Relaxed point defects in ScAsS (Pnma)

Each is one defect in a periodic cell, named by the atoms that it adds and removes. Nearby atoms may have rearranged, and its site needn't be the most stable one. Unless it was free, the lattice is the bulk crystal's, which may come from another functional.

One Sc vacancy (As32S32Sc31), relaxed in r2SCAN:
95
Lattice="0 7.3471 -7.3631 0 0 -14.7261 -16.157 14.6943 -14.7261" pbc="T T T"
Sc -13.736 19.385 -34.105
As -16.126 19.288 -32.3
Sc -13.685 19.284 -30.42
Sc -13.747 15.613 -30.314
Sc -10.499 13.803 -28.552
As -16.122 15.613 -28.603
S -13.122 17.503 -28.623
As -16.133 19.286 -28.616
As -8.097 13.775 -26.779
S -11.076 15.613 -26.727
Sc -13.736 19.188 -26.742
Sc -5.722 11.941 -26.641
As -16.052 15.613 -24.97
Sc -10.495 13.806 -24.928
As -16.126 19.285 -24.937
S -5.052 10.101 -24.811
As -8.05 11.939 -24.764
S -13.117 13.72 -24.834
S -13.117 17.505 -24.834
Sc -13.73 15.613 -23.155
As -8.1 10.102 -23.093
As -8.099 13.776 -23.099
Sc -13.685 19.288 -23.057
Sc -5.722 8.266 -22.956
S -3.068 8.266 -22.975
S -11.062 11.939 -23.046
Sc -5.715 11.94 -22.96
S -11.099 15.613 -23.048
As -16.113 15.613 -21.257
As -16.133 19.286 -21.253
Sc -10.499 10.075 -21.189
S -13.108 13.78 -21.199
Sc -10.449 13.768 -21.223
S -13.108 17.445 -21.199
S -5.045 6.428 -21.129
Sc -2.393 6.439 -21.112
As -8.043 8.266 -21.082
S -5.045 10.104 -21.129
As -8.05 11.937 -21.083
As -8.097 10.103 -19.416
S -11.102 11.939 -19.365
As -8.101 13.776 -19.413
Sc -13.742 15.613 -19.375
S -11.099 15.613 -19.364
S -3.064 4.583 -19.286
Sc -5.716 8.266 -19.279
S -3.06 8.266 -19.282
Sc -5.722 11.937 -19.278
As -0.085 6.44 -19.234
Sc -10.495 10.072 -17.565
As -16.12 15.613 -17.565
S -13.112 13.783 -17.531
Sc -10.452 13.77 -17.526
S -13.112 17.443 -17.531
Sc -2.405 2.759 -17.432
S -5.048 6.428 -17.449
Sc -2.398 6.433 -17.448
As -8.045 8.266 -17.4
S -5.048 10.103 -17.449
As -8.05 11.939 -17.401
As -8.099 10.102 -15.735
S -11.062 11.939 -15.683
As -8.1 13.777 -15.73
S -11.106 15.613 -15.682
As -0.076 2.748 -15.563
S -3.06 4.594 -15.607
As -0.053 6.434 -15.57
Sc -5.72 8.266 -15.6
S -3.059 8.266 -15.603
Sc -5.715 11.938 -15.597
Sc -10.449 10.11 -13.86
S -13.122 13.722 -13.897
S -5.05 6.43 -13.766
Sc -2.404 6.422 -13.76
S -5.05 10.101 -13.766
Sc -2.393 2.745 -13.749
As -8.055 8.266 -13.721
As -8.05 11.941 -13.72
As -8.101 10.102 -12.05
S -11.102 11.94 -12.001
As -0.085 2.744 -11.871
S -3.064 4.6 -11.923
As -0.044 6.425 -11.885
Sc -5.713 8.266 -11.915
S -3.055 8.266 -11.927
Sc -10.452 10.109 -10.163
Sc -2.398 2.751 -10.085
S -5.052 6.43 -10.085
Sc -2.405 6.425 -10.069
As -8.053 8.266 -10.039
As -0.053 2.75 -8.207
S -3.06 4.59 -8.244
As -0.076 6.436 -8.2
Sc -2.404 2.762 -6.397
As -0.044 2.759 -4.522
